Relaxed crystal structures

Al2MoSe4 (P63/mmc), relaxed in r2SCAN+rVV10:
{"group": "P6_3/mmc", "cell": {"a": 3.841, "c": 24.347}, "sites": [["Al", "4e", 0, 0, 0.1233], ["Mo", "2a", 0, 0, 0], ["Se", "4f", "1/3", "2/3", 0.056], ["Se", "4f", "1/3", "2/3", 0.669]]}

Al2MoSe4 (R-3), relaxed in r2SCAN+rVV10:
{"group": "R-3", "cell": {"a": 10.465, "c": 34.081}, "sites": [["Mo", "18f", 0.1505, 0.0149, 0.0323], ["Se", "18f", 0.3829, 0.0295, 0.0769], ["Se", "18f", 0.287, 0.2981, 0.0288], ["Se", "6c", 0, 0, 0.0925], ["Se", "18f", 0.3138, 0.3303, 0.1354], ["Se", "6c", 0, 0, 0.1966], ["Se", "6c", 0, 0, 0.4018], ["Al", "18f", 0.5763, 0.5049, 0.1386], ["Al", "18f", 0.2172, 0.4062, 0.0799]]}

Al2MoSe4 (C2/m), relaxed in r2SCAN+rVV10:
{"group": "C2/m", "cell": {"a": 12.558, "b": 7.71, "c": 13.022, "beta": 90.82}, "sites": [["Al", "4i", 0.0879, 0, 0.7282], ["Al", "4i", 0.4099, 0, 0.3175], ["Al", "8j", 0.1638, 0.2515, 0.286], ["Mo", "4g", 0, 0.3147, 0], ["Mo", "4i", 0.2894, 0, 0.0048], ["Se", "4i", 0.0819, 0, 0.3639], ["Se", "4i", 0.089, 0, 0.909], ["Se", "4i", 0.4095, 0, 0.622], ["Se", "4i", 0.4297, 0, 0.138], ["Se", "8j", 0.1663, 0.2329, 0.6249], ["Se", "8j", 0.1721, 0.2419, 0.1044]]}

Al2MoSe4 (P-1), relaxed in r2SCAN+rVV10:
{"group": "P-1", "cell": {"a": 6.801, "b": 6.551, "c": 21.828, "alpha": 94.24, "beta": 92.86, "gamma": 91.32}, "sites": [["Mo", "2i", 0.2503, 0.9411, 0.0273], ["Mo", "2i", 0.0843, 0.2636, 0.9877], ["Mo", "2i", 0.9415, 0.0907, 0.0815], ["Se", "2i", 0.2836, 0.2764, 0.103], ["Se", "2i", 0.0857, 0.7629, 0.1226], ["Se", "2i", 0.7591, 0.3899, 0.0392], ["Se", "2i", 0.6128, 0.8762, 0.0638], ["Se", "2i", 0.856, 0.2274, 0.1966], ["Se", "2i", 0.5472, 0.7235, 0.1967], ["Se", "2i", 0.3744, 0.2177, 0.2708], ["Se", "2i", 0.0628, 0.7307, 0.2833], ["Se", "2i", 0.8895, 0.246, 0.3638], ["Se", "2i", 0.5589, 0.746, 0.3742], ["Se", "2i", 0.413, 0.2719, 0.4515], ["Se", "2i", 0.0813, 0.7701, 0.457], ["Al", "2i", 0.5321, 0.0953, 0.1637], ["Al", "2i", 0.8715, 0.5865, 0.1867], ["Al", "2i", 0.391, 0.5864, 0.2808], ["Al", "2i", 0.5466, 0.1224, 0.3629], ["Al", "2i", 0.8894, 0.6191, 0.3685], ["Al", "2i", 0.0946, 0.1425, 0.4499]]}

Al2MoSe4 (P-1), no spin, relaxed in r2SCAN+rVV10:
{"group": "P-1", "cell": {"a": 6.835, "b": 6.58, "c": 22.032, "alpha": 91.7, "beta": 92.81, "gamma": 90.88}, "sites": [["Mo", "2i", 0.2471, 0.9385, 0.0289], ["Mo", "2i", 0.0837, 0.2653, 0.9878], ["Mo", "2i", 0.937, 0.0798, 0.0797], ["Se", "2i", 0.2721, 0.2672, 0.1024], ["Se", "2i", 0.0942, 0.7329, 0.1189], ["Se", "2i", 0.7569, 0.3832, 0.0369], ["Se", "2i", 0.612, 0.8678, 0.0607], ["Se", "2i", 0.8382, 0.2047, 0.193], ["Se", "2i", 0.5573, 0.7182, 0.1943], ["Se", "2i", 0.3764, 0.2469, 0.2741], ["Se", "2i", 0.0849, 0.77, 0.2924], ["Se", "2i", 0.8885, 0.2681, 0.3647], ["Se", "2i", 0.5663, 0.7668, 0.3735], ["Se", "2i", 0.4124, 0.2742, 0.4539], ["Se", "2i", 0.0821, 0.7765, 0.4587], ["Al", "2i", 0.5247, 0.0752, 0.1551], ["Al", "2i", 0.8955, 0.8505, 0.1994], ["Al", "2i", 0.4049, 0.6076, 0.2829], ["Al", "2i", 0.5443, 0.147, 0.3648], ["Al", "2i", 0.8925, 0.638, 0.3716], ["Al", "2i", 0.095, 0.1483, 0.4495]]}

Al2MoSe4 (C2/c), relaxed in r2SCAN+rVV10:
{"group": "C2/c", "cell": {"a": 10.487, "b": 10.531, "c": 13.478, "beta": 109.92}, "sites": [["Al", "4e", 0, 0.109, 0.25], ["Al", "4e", 0, 0.6265, 0.25], ["Al", "8f", 0.2336, 0.1238, 0.7308], ["Mo", "8f", 0.1805, 0.1794, 0.003], ["Se", "8f", 0.0614, 0.26, 0.6197], ["Se", "8f", 0.085, 0.2549, 0.1505], ["Se", "8f", 0.1702, 0.4986, 0.8743], ["Se", "8f", 0.1884, 0.0049, 0.8648]]}

Al2MoSe4 (P1), relaxed in r2SCAN+rVV10:
{"group": "P1", "cell": {"a": 6.792, "b": 6.564, "c": 21.898, "alpha": 93.14, "beta": 93.48, "gamma": 91.4}, "sites": [["Mo", "1a", 0.2503, 0.9411, 0.0273], ["Mo", "1a", 0.0856, 0.264, 0.9883], ["Mo", "1a", 0.9418, 0.0836, 0.0809], ["Mo", "1a", 0.7476, 0.0569, 0.9705], ["Mo", "1a", 0.9183, 0.7318, 0.0128], ["Mo", "1a", 0.0606, 0.911, 0.9198], ["Se", "1a", 0.2851, 0.2696, 0.1031], ["Se", "1a", 0.0884, 0.7547, 0.1221], ["Se", "1a", 0.7581, 0.383, 0.0382], ["Se", "1a", 0.6138, 0.8707, 0.0626], ["Se", "1a", 0.8604, 0.213, 0.1959], ["Se", "1a", 0.5521, 0.709, 0.1954], ["Se", "1a", 0.3807, 0.1988, 0.2696], ["Se", "1a", 0.0714, 0.7105, 0.2813], ["Se", "1a", 0.8961, 0.2213, 0.3638], ["Se", "1a", 0.5713, 0.7201, 0.3721], ["Se", "1a", 0.4196, 0.2383, 0.4503], ["Se", "1a", 0.0982, 0.7403, 0.4543], ["Se", "1a", 0.7207, 0.7213, 0.9018], ["Se", "1a", 0.9105, 0.2553, 0.8812], ["Se", "1a", 0.2448, 0.6136, 0.9624], ["Se", "1a", 0.3801, 0.1353, 0.9331], ["Se", "1a", 0.1635, 0.7862, 0.8027], ["Se", "1a", 0.4805, 0.3199, 0.7954], ["Se", "1a", 0.6587, 0.7926, 0.7219], ["Se", "1a", 0.9829, 0.282, 0.7197], ["Se", "1a", 0.1413, 0.7696, 0.6325], ["Se", "1a", 0.4685, 0.2689, 0.6214], ["Se", "1a", 0.6239, 0.7588, 0.5438], ["Se", "1a", 0.9416, 0.2532, 0.5426], ["Al", "1a", 0.5366, 0.0819, 0.1618], ["Al", "1a", 0.8749, 0.5715, 0.1851], ["Al", "1a", 0.3996, 0.5659, 0.2792], ["Al", "1a", 0.5518, 0.0971, 0.3617], ["Al", "1a", 0.9023, 0.5943, 0.366], ["Al", "1a", 0.0969, 0.1178, 0.4516], ["Al", "1a", 0.4958, 0.6914, 0.8145], ["Al", "1a", 0.1829, 0.1455, 0.8237], ["Al", "1a", 0.6464, 0.1612, 0.7137], ["Al", "1a", 0.4788, 0.6479, 0.6301], ["Al", "1a", 0.1332, 0.1448, 0.6318], ["Al", "1a", 0.9396, 0.6307, 0.5441]]}

Al2MoSe4 (P-1), no spin, relaxed in r2SCAN+rVV10:
{"group": "P-1", "cell": {"a": 6.807, "b": 6.58, "c": 21.799, "alpha": 94.93, "beta": 92.33, "gamma": 90.6}, "sites": [["Mo", "2i", 0.249, 0.9376, 0.0269], ["Mo", "2i", 0.0861, 0.261, 0.99], ["Mo", "2i", 0.9387, 0.0863, 0.0817], ["Se", "2i", 0.2809, 0.2637, 0.1049], ["Se", "2i", 0.0835, 0.7619, 0.1215], ["Se", "2i", 0.7515, 0.3987, 0.0391], ["Se", "2i", 0.6127, 0.8806, 0.0636], ["Se", "2i", 0.8472, 0.2283, 0.1956], ["Se", "2i", 0.5496, 0.7222, 0.1975], ["Se", "2i", 0.3726, 0.2148, 0.2735], ["Se", "2i", 0.0684, 0.7226, 0.2814], ["Se", "2i", 0.8931, 0.243, 0.3632], ["Se", "2i", 0.5712, 0.7431, 0.3737], ["Se", "2i", 0.4099, 0.2733, 0.451], ["Se", "2i", 0.0843, 0.7688, 0.4579], ["Al", "2i", 0.5229, 0.0873, 0.1736], ["Al", "2i", 0.818, 0.54, 0.1492], ["Al", "2i", 0.3879, 0.5876, 0.2832], ["Al", "2i", 0.5551, 0.1163, 0.3646], ["Al", "2i", 0.9052, 0.6181, 0.3666], ["Al", "2i", 0.095, 0.1371, 0.4493]]}

Al2MoSe4 (P-1), relaxed in r2SCAN+rVV10:
{"group": "P-1", "cell": {"a": 6.721, "b": 7.588, "c": 20.679, "alpha": 79.71, "beta": 84.75, "gamma": 75.21}, "sites": [["Al", "2i", 0.0467, 0.4488, 0.0971], ["Al", "2i", 0.0554, 0.097, 0.2684], ["Al", "2i", 0.0588, 0.6098, 0.2696], ["Al", "2i", 0.1273, 0.769, 0.433], ["Al", "2i", 0.1639, 0.4734, 0.5918], ["Al", "2i", 0.3874, 0.0683, 0.6533], ["Mo", "2i", 0.006, 0.251, 0], ["Mo", "2i", 0.0665, 0.9374, 0.0899], ["Mo", "2i", 0.2751, 0.9439, 0.976], ["Se", "2i", 0.1853, 0.3563, 0.2083], ["Se", "2i", 0.2011, 0.7663, 0.8869], ["Se", "2i", 0.2034, 0.4991, 0.3778], ["Se", "2i", 0.2072, 0.8455, 0.2115], ["Se", "2i", 0.2144, 0.246, 0.8871], ["Se", "2i", 0.2403, 0.0284, 0.3706], ["Se", "2i", 0.2423, 0.1878, 0.546], ["Se", "2i", 0.2799, 0.7194, 0.5335], ["Se", "2i", 0.3003, 0.8095, 0.7133], ["Se", "2i", 0.3052, 0.3509, 0.7007], ["Se", "2i", 0.3313, 0.1334, 0.0672], ["Se", "2i", 0.3311, 0.6455, 0.0629]]}
